Relaxed structures: amorphous Hf49La40Ti11 oxide

A learned potential made each cell by melting and quenching, and DFT then relaxed it at 0 K.

A cell of the glass, with its volume free (Hf17La14O63Ti4), relaxed in r2SCAN+rVV10:
98
Lattice="11.2667 0 0 0 11.2667 0 0 0 11.2667" pbc="T T T"
O 3.499 0.341 0.028
Hf 3.63 2.448 0.173
O 1.739 3.456 0.249
O 0.475 0.898 0.347
O 6.761 6.949 0.44
O 5.696 2.255 0.543
O 0.947 6.911 0.465
Hf 8.617 7.938 0.562
O 4.145 4.339 0.9
O 1.717 9.877 0.924
Hf 2.534 8.017 1.053
O 7.954 4.145 1.21
O 10.728 4.083 1.309
O 9.648 6.327 1.387
O 7.951 11.242 1.717
Hf 0.77 2.436 1.773
La 10.344 10.667 1.812
O 5.294 10.533 1.89
O 2.912 1.936 1.992
Hf 0.516 5.715 2.09
Hf 3.237 10.975 2.136
La 7.399 2.105 2.245
O 8.529 8.812 2.394
O 2.436 6.466 2.487
O 10.212 1.941 2.72
O 3.058 9.02 2.773
O 1.18 0.276 2.942
O 1.351 4.014 3.005
Hf 6.869 9.877 3.062
La 3.609 4.354 3.168
La 8.864 5.258 3.386
O 5.946 8.171 3.539
O 6.427 4.905 3.739
O 11.052 6.592 3.714
O 3.746 0.199 4.044
O 6.659 0.444 4.068
O 0.242 9.31 4.203
O 5.051 2.723 4.322
O 8.153 2.969 4.348
La 2.198 7.741 4.528
O 9.895 0.113 4.64
Ti 0.617 11.081 4.607
Hf 10.202 2.334 4.747
Hf 6.071 6.665 4.736
O 4.128 6.105 4.906
Ti 4.907 0.944 5.086
O 10.446 4.28 5.092
O 0.75 1.726 5.198
Ti 6.503 3.485 5.209
O 8.141 6.586 5.158
O 7.76 9.617 5.187
La 9.829 8.205 5.479
Hf 8.045 0.417 5.646
O 1.684 5.803 6.004
O 1.658 10.69 6.079
O 5.439 10.69 6.245
O 6.641 1.894 6.252
O 9.337 1.817 6.531
O 6.33 4.688 6.53
Ti 0.207 4.966 6.468
O 3.909 1.466 6.615
O 5.879 7.456 6.613
O 2.863 8.167 6.916
Hf 6.704 9.227 7.004
La 1.648 1.535 7.338
O 10.333 6.118 7.262
La 3.861 6.152 7.344
O 11.112 8.782 7.49
O 7.866 10.984 7.499
O 0.801 3.681 7.695
Hf 1.674 9.506 7.734
O 8.313 8.325 7.769
La 7.942 6.033 7.873
Hf 4.73 0.211 7.992
La 7.893 2.176 8.468
O 2.932 11.003 8.634
O 0.427 0.003 8.809
O 5.567 9.618 8.757
O 5.779 1.359 9.135
O 2.286 5.815 9.129
La 9.488 10.193 9.131
O 5.745 6.352 9.172
O 2.946 2.584 9.427
La 0.122 7.135 9.476
Hf 1.554 4.091 9.612
O 8.032 4.236 9.653
O 1.607 8.995 9.723
O 10.972 4.724 9.933
O 8.437 0.746 10.095
O 9.124 6.686 10.154
Hf 5.799 8.013 10.235
Hf 1.692 10.947 10.46
O 7.443 9.191 10.631
La 6.33 0.009 11.044
La 6.098 4.757 11.146
Hf 9.411 4.86 11.156
O 4.128 8.144 11.19
O 10.12 9.187 11.206

A cell of the glass, with its volume free (Hf17La14O63Ti4), relaxed in r2SCAN+rVV10:
98
Lattice="10.9895 0 0 0 10.9895 0 0 0 10.9895" pbc="T T T"
La 10.952 1.837 0.018
Hf 2.789 3.662 0.032
O 8.571 6.306 0.4
La 1.59 8.012 0.446
O 0.939 10.621 0.453
O 4.534 2.626 0.674
O 3.542 5.388 0.746
O 9.193 10.896 0.653
O 6.761 8.876 0.902
La 6.239 4.846 0.964
O 9.475 3.138 1.142
O 3.686 8.676 1.163
O 10.236 8.359 1.25
Hf 7.14 10.84 1.287
La 10.482 5.196 1.419
La 3.047 10.978 1.567
Hf 8.368 7.727 1.78
O 1.804 3.6 1.87
Hf 10.539 10.184 2.308
O 5.382 10.977 2.251
O 6.707 6.648 2.487
O 10.906 1.344 2.581
O 1.374 6.544 2.569
Hf 2.982 5.217 2.685
O 1.391 9.488 2.661
O 7.579 3.94 2.841
O 8.314 9.604 2.82
O 7.707 1.083 2.858
La 5.303 8.521 2.998
Hf 9.086 2.588 3.085
O 4.83 4.48 3.146
O 9.206 6.402 3.13
La 5.263 2.213 3.352
O 2.992 1.546 3.453
O 10.545 3.918 3.584
O 3.724 6.865 3.603
Hf 1.297 2.591 3.684
Hf 2.111 8.116 4.024
Hf 7.551 5.625 4.079
O 3.545 9.497 4.36
O 10.155 10.408 4.357
O 2.236 4.325 4.455
Hf 8.105 10.759 4.607
O 0.227 8.111 4.674
O 6.47 9.485 4.906
O 8.981 1.694 5.087
O 6.153 6.818 5.113
La 0.046 5.807 5.194
O 6.327 1.025 5.326
O 7.304 4.088 5.421
O 0.819 2.186 5.598
La 4.267 5.601 5.62
O 8.625 6.348 5.687
O 4.541 3.085 5.779
O 2.328 6.974 5.795
Hf 10.726 9.388 6.174
La 4.492 10.447 6.178
O 8.629 9.463 6.285
Hf 7.108 8.105 6.412
Hf 6.361 2.644 6.488
O 10.054 4.214 6.599
Hf 10.11 2.091 6.788
O 1.726 9.324 6.927
La 2.502 2.961 7.007
O 10.712 0.212 7.212
Hf 8.221 5.003 7.211
O 10.788 7.565 7.242
O 5.559 8.877 7.442
O 6.064 4.632 7.505
O 1.465 5.151 7.459
O 8.157 2.81 7.595
Hf 1.808 7.32 7.812
O 3.435 1.007 7.916
O 7.586 6.848 7.947
O 3.862 6.305 7.987
O 5.976 1.706 8.296
O 0.445 2.739 8.366
Ti 0.229 4.641 8.742
O 9.444 5.049 8.914
Ti 4.986 5.216 8.851
La 1.688 10.676 8.887
O 3.868 3.709 9.207
O 2.636 8.497 9.308
O 9.201 1.346 9.37
Ti 7.487 2.214 9.365
La 9.368 7.395 9.354
O 10.542 9.506 9.414
O 7.79 9.417 9.46
O 0.704 6.525 9.559
Hf 4.554 1.53 9.811
Ti 9.121 10.499 9.782
La 5.166 8.59 9.895
O 6.918 3.732 9.999
O 5.626 6.264 10.158
O 4.187 10.691 10.287
O 2.432 1.717 10.453
O 0.835 4.124 10.498
O 6.668 1.03 10.668

A cell of the glass, with its volume free (Hf18La14O65Ti4), relaxed in r2SCAN+rVV10:
101
Lattice="11.1386 0 0 0 11.1386 0 0 0 11.1386" pbc="T T T"
La 1.207 1.934 0.091
O 9.342 5.289 0.313
O 1.567 9.406 0.29
O 6.632 10.448 0.528
O 2.543 6.808 0.626
Hf 4.897 3.187 0.792
O 6.527 4.717 0.827
O 10.854 0.262 0.866
O 7.493 7.451 0.906
O 9.596 8.99 0.89
O 0.969 4.344 1.028
La 4.162 9.808 1.133
O 3.16 2.299 1.267
O 8.666 2.772 1.55
O 3.996 4.668 1.839
O 5.094 7.187 1.818
Hf 0.822 7.961 1.78
Hf 7.828 9.571 1.869
O 5.721 1.76 2.103
Ti 3.476 6.497 2.179
O 0.774 2.205 2.452
La 10.208 4.356 2.57
Hf 6.901 5.987 2.569
Hf 2.318 3.54 2.695
O 8.398 0.158 2.762
O 0.151 6.476 2.807
O 2.624 8.105 2.76
O 5.698 10.162 2.995
O 3.01 10.929 2.96
La 10.714 0.439 3.149
Hf 7.529 2.092 3.077
O 8.733 5.971 3.147
O 0.172 9.223 3.235
O 6.86 4.02 3.321
O 7.924 8.463 3.489
Hf 4.655 0.698 3.673
O 2.781 5.407 3.741
O 3.586 2.559 4.041
O 0.883 3.853 4.33
O 9.275 2.432 4.411
O 6.038 6.309 4.386
La 9.86 7.506 4.451
O 6.3 1.66 4.678
La 2.235 9.348 4.734
La 6.125 8.792 4.896
La 5.274 4.177 4.977
Ti 1.736 5.328 5.297
O 3.949 8.04 5.304
O 1.06 6.949 5.547
O 4.178 11.07 5.504
O 9.947 5.137 5.737
Hf 10.574 3.254 5.845
O 0.349 1.282 5.985
La 2.595 1.87 6.115
O 0.177 9.426 6.178
O 3.298 5.396 6.345
O 7.353 10.097 6.403
La 7.569 1.231 6.576
O 1.273 4.023 6.813
O 8.85 7.635 6.751
O 6.536 3.736 6.87
Hf 4.148 7.132 7.061
O 5.852 8.116 7.378
O 9.389 2.939 7.48
O 3.907 3.074 7.521
La 8.242 5.36 7.459
Hf 0.329 10.884 7.471
O 2.297 0.16 7.597
La 0.006 7.466 7.632
O 9.502 0.315 7.683
O 2.87 8.278 7.946
Hf 7.776 8.886 8.021
La 4.402 10.355 8.149
O 5.915 1.311 8.266
Hf 2.775 4.498 8.421
O 4.523 5.731 8.534
Hf 5.619 3.242 8.686
Ti 9.727 1.75 8.975
O 9.975 5.951 9.024
O 0.81 9.274 8.975
O 1.631 6.16 9.117
O 6.669 10.177 9.092
O 7.545 7.188 9.293
O 7.171 4.455 9.353
O 9.407 8.957 9.377
O 0.062 0.615 9.463
O 1.397 3.612 9.54
O 8.289 1.421 9.916
Hf 2.207 7.979 9.986
O 4.151 3.804 10.086
O 10.113 3.23 10.178
Ti 6.363 0.44 10.253
O 4.116 8.485 10.259
O 4.537 0.222 10.357
Hf 0.17 5.052 10.374
La 5.666 6.511 10.48
O 6.279 2.415 10.63
Hf 10.832 9.97 10.629
Hf 9.053 7.267 10.725
Hf 8.139 3.56 10.935
O 0.083 7.252 10.985

A cell of the glass, with its volume free (Hf17La14O63Ti4), relaxed in r2SCAN+rVV10:
98
Lattice="11.1504 0 0 0 11.1504 0 0 0 11.1504" pbc="T T T"
O 2.435 5.243 0.203
O 9.531 6.185 0.163
O 8.926 9.651 0.342
O 2.767 8.464 0.365
O 1.47 0.693 0.606
La 4.753 6.562 0.606
O 5.362 9.015 0.728
Hf 8.433 0.631 0.915
O 5.016 2.51 0.898
O 0.065 3.76 0.982
Hf 3.885 10.302 1.02
O 6.874 5.11 1.072
Hf 9.885 8.022 1.079
O 7.964 2.634 1.529
O 10.272 1.411 1.61
La 2.737 3.253 1.681
O 0.391 6.603 1.792
Ti 6.218 3.647 1.92
O 0.115 9.205 1.852
Hf 1.841 8.041 2.233
O 4.52 4.47 2.359
O 4.945 11 2.548
Hf 9.804 3.157 2.611
O 3.25 6.74 2.563
O 8.617 7.811 2.576
O 2.637 9.895 2.62
O 5.911 7.072 2.651
La 0.658 0.066 2.766
O 7.899 0.118 2.774
Hf 7.635 6.078 2.927
La 6.573 9.309 2.964
O 9.381 5.051 3.104
O 2.496 1.732 3.597
O 6.707 4.255 3.611
O 0.479 3.453 3.673
La 0.089 5.877 4.162
O 1.335 7.907 4.202
O 9 2.525 4.301
La 4.542 6.061 4.303
O 10.071 11.054 4.415
La 3.714 10.96 4.622
Hf 8.141 0.698 4.759
O 7.441 6.487 4.893
O 4.394 8.57 4.96
Hf 1.915 2.936 5.087
O 2.407 4.924 5.068
O 7.281 10.024 5.125
O 1.317 10.512 5.155
O 10.386 7.649 5.658
O 6.769 1.897 5.84
La 7.905 4.25 5.833
Ti 0.688 8.731 5.756
Ti 10.878 0.255 6.002
O 3.572 2.006 6.025
O 0.561 1.986 6.217
O 0.093 4.981 6.501
La 8.181 8.294 6.463
O 9.195 0.715 6.551
O 5.755 4.318 6.94
O 3.971 6.309 6.874
O 1.873 7.888 6.896
Hf 3.988 8.489 6.91
Hf 5.216 2.407 7.044
Hf 1.955 5.793 6.992
O 3.635 10.418 7.003
O 10.897 9.884 7.065
O 5.936 8.13 7.431
O 9.11 3.319 7.726
O 2.084 3.873 7.714
O 7.704 5.943 7.733
Hf 11.072 3.349 7.81
Hf 5.727 6.171 8.148
O 5.84 0.873 8.279
La 8.134 1.226 8.483
O 8.332 9.674 8.504
La 2.653 0.674 8.627
O 0.412 1.569 8.842
O 4.177 2.661 8.877
O 1.833 6.139 9.038
O 3.88 8.084 9.07
O 1.643 9.738 9.232
Hf 2.955 4.309 9.532
La 10.429 9.917 9.478
O 10.918 4.226 9.632
O 4.723 5.172 9.642
O 6.999 2.986 9.7
La 6.307 9.328 9.666
Ti 2.161 8.125 9.771
La 8.174 4.963 9.905
O 6.532 6.979 9.919
Hf 5.487 1.786 10.253
O 4.153 0.138 10.433
O 9.644 0.949 10.372
O 0.256 7.753 10.449
O 2.187 2.765 10.533
O 6.921 0.404 10.77
Hf 0.245 2.025 10.93
Hf 0.384 5.618 11.047

A cell of the glass, with its volume free (Hf17La14O63Ti4), relaxed in r2SCAN+rVV10:
98
Lattice="11.0381 0 0 0 11.0381 0 0 0 11.0381" pbc="T T T"
Hf 4.447 4.23 0.205
O 4.336 8.775 0.186
O 9.489 9.564 0.224
O 5.201 2.124 0.349
O 3.406 0.194 0.47
La 9.228 5.534 0.549
Hf 0.145 8.422 0.534
O 8.912 3.053 0.556
Hf 5.492 11.034 0.611
Hf 6.283 7.444 0.691
O 2.802 3.273 0.925
O 4.577 6.195 1.028
O 2.062 7.616 1.037
O 1.112 10.138 1.051
Hf 6.998 2.866 1.28
O 7.224 0.861 1.359
O 6.515 9.322 1.37
La 0.541 2.727 1.513
O 10.418 7.244 1.999
O 7.355 6.473 2.144
O 5.042 3.819 2.251
La 2.94 9.675 2.348
La 8.539 10.18 2.272
Hf 3.717 2.25 2.468
O 10.544 4.557 2.625
O 4.804 0.434 2.66
O 2.043 1.086 2.807
O 10.216 1.107 2.825
O 7.452 3.444 3.062
Ti 0.093 6.174 3.323
La 3.801 5.715 3.393
O 2.442 3.686 3.473
O 1.774 6.602 3.706
O 8.678 8.496 3.758
Hf 0.629 0.435 4.078
Hf 7.888 6.66 4.139
O 1.17 9.645 4.136
La 9.075 2.62 4.291
O 5.782 6.82 4.454
O 4.177 2.163 4.599
O 4.26 9.563 4.601
Hf 5.325 0.392 4.694
O 10.076 6.484 4.762
O 6.92 1.638 5.086
O 6.824 10.108 5.13
O 8.151 4.833 5.212
Hf 2.487 3.129 5.444
O 10.152 0.304 5.467
O 0.389 3.253 5.501
La 6.104 3.799 5.479
O 3.866 4.766 5.572
O 1.69 1.116 5.731
Hf 5.781 8.481 5.721
La 9.904 8.778 5.824
O 7.658 7.588 5.992
La 2.579 9.903 6.388
O 4.757 0.376 6.645
O 9.205 2.293 6.731
Ti 10.932 1.601 6.809
La 10.023 4.827 6.825
O 0.941 8.474 6.878
O 4.15 8.096 6.999
La 7.433 0.397 7.221
O 2.783 3.329 7.483
O 6.332 5.348 7.605
O 9.931 6.981 7.662
O 6.267 9.139 7.688
O 6.471 2.623 7.806
La 3.851 5.795 7.79
O 1.284 5.55 8.009
O 8.952 9.617 7.996
O 0.184 0.343 8.061
O 0.036 3.033 8.229
La 7.717 7.42 8.391
La 4.313 1.596 8.643
Hf 0.687 7.415 8.55
O 3.066 10.422 8.781
Ti 6.663 4.095 8.862
O 8.599 4.295 9.014
Hf 4.647 9.041 8.96
Hf 1.641 3.833 9.235
O 2.76 7.7 9.186
O 8.551 1.04 9.306
O 4.773 3.918 9.251
Hf 9.864 10.546 9.502
O 5.384 7.215 9.626
O 2.248 1.957 9.709
Hf 9.672 2.65 9.745
O 0.587 9.335 9.679
O 5.654 10.75 9.667
O 2.92 5.303 10.216
Hf 1.782 0.052 10.294
O 10.83 6.889 10.318
O 10.922 1.08 10.576
O 0.128 3.965 10.599
O 7.895 7.201 10.666
O 6.618 4.394 10.916
Ti 3.302 7.156 10.884

A cell of the glass, with its volume free (Hf17La14O63Ti4), relaxed in r2SCAN+rVV10:
98
Lattice="11.1289 0 0 0 11.1289 0 0 0 11.1289" pbc="T T T"
O 6.926 2.853 0.012
La 0.018 8.512 0.16
La 0.218 1.392 0.297
Hf 5.404 7.912 0.316
Hf 3.129 10.345 0.267
Ti 1.267 4.946 0.857
Ti 6.033 1.899 1.206
O 4.524 3.166 1.215
La 8.771 4.094 1.218
O 6.995 8.591 1.4
O 2.427 0.747 1.463
O 4.32 6.715 1.59
O 1.874 9.233 1.617
O 4.415 9.345 1.636
O 10.261 10.661 1.576
O 7.285 0.444 1.711
O 1.685 3.474 1.879
O 1.451 6.564 1.904
O 10.146 7.587 2.117
O 7.729 5.772 2.24
O 10.021 2.17 2.303
O 10.635 4.9 2.366
Hf 3.197 2.297 2.566
O 6.861 3.014 2.577
Hf 2.979 7.812 2.631
Hf 8.226 7.648 2.808
Hf 9.03 0.248 2.936
La 5.552 5.27 2.865
O 4.877 1.138 2.994
La 5.874 9.94 3.317
Ti 0.032 6.566 3.352
Hf 0.21 3.277 3.51
O 8.332 9.556 3.57
La 1.281 10.588 3.559
O 1.61 1.816 3.832
O 6.455 7.49 3.912
O 4.044 3.595 3.999
O 3.382 9.275 4.094
O 1.164 7.897 4.158
Hf 5.997 2.294 4.271
O 3.646 6.51 4.271
O 10.359 0.103 4.44
O 0.978 5.044 4.38
O 9.563 6.775 4.476
O 7.171 0.699 4.606
O 10.047 3.109 4.991
O 6.658 4.185 5.008
Hf 2.818 4.891 5.336
Hf 2.559 8.356 5.784
La 9.094 4.919 6.003
La 5.89 6.854 6.026
O 1.402 9.983 6.129
O 5.382 1.898 6.181
O 2.109 3.198 6.202
La 9.698 8.675 6.315
La 10.208 1.297 6.418
O 4.447 8.487 6.549
O 4.426 4.897 6.615
O 2.149 6.487 6.583
Hf 6.936 0.514 6.834
O 8.647 10.719 6.766
O 7.921 2.35 6.9
Hf 5.944 3.713 6.937
O 7.67 7.885 6.943
O 7.243 5.1 7.589
O 5.25 10.738 7.624
O 9.967 6.324 7.673
O 0.812 1.079 8.049
Hf 1.681 2.913 8.029
O 10.606 3.485 7.977
O 2.383 8.53 8.055
O 10.718 9.414 8.256
Hf 1.281 10.272 8.329
O 1.732 4.845 8.532
Ti 2.347 6.633 8.521
Hf 4.431 9.026 8.552
O 5.706 2.995 8.785
O 4.114 6.669 8.764
O 6.981 0.761 8.928
Hf 4.853 1.076 9.117
O 3.238 2.373 9.141
Hf 10.822 5.2 9.118
La 8.277 2.817 9.174
La 7.879 6.979 9.175
O 3.374 10.726 9.23
O 6.153 8.801 9.668
O 0.815 6.797 9.812
O 9.016 5.047 10.071
La 4.663 4.529 10.259
O 9.409 1.235 10.364
O 9.024 8.551 10.447
O 1.195 10.463 10.446
O 3.677 8.568 10.49
La 7.905 10.479 10.69
O 6.193 6.168 10.798
O 0.119 3.958 10.855
O 2.672 5.138 11.03
O 4.997 0.598 11.083
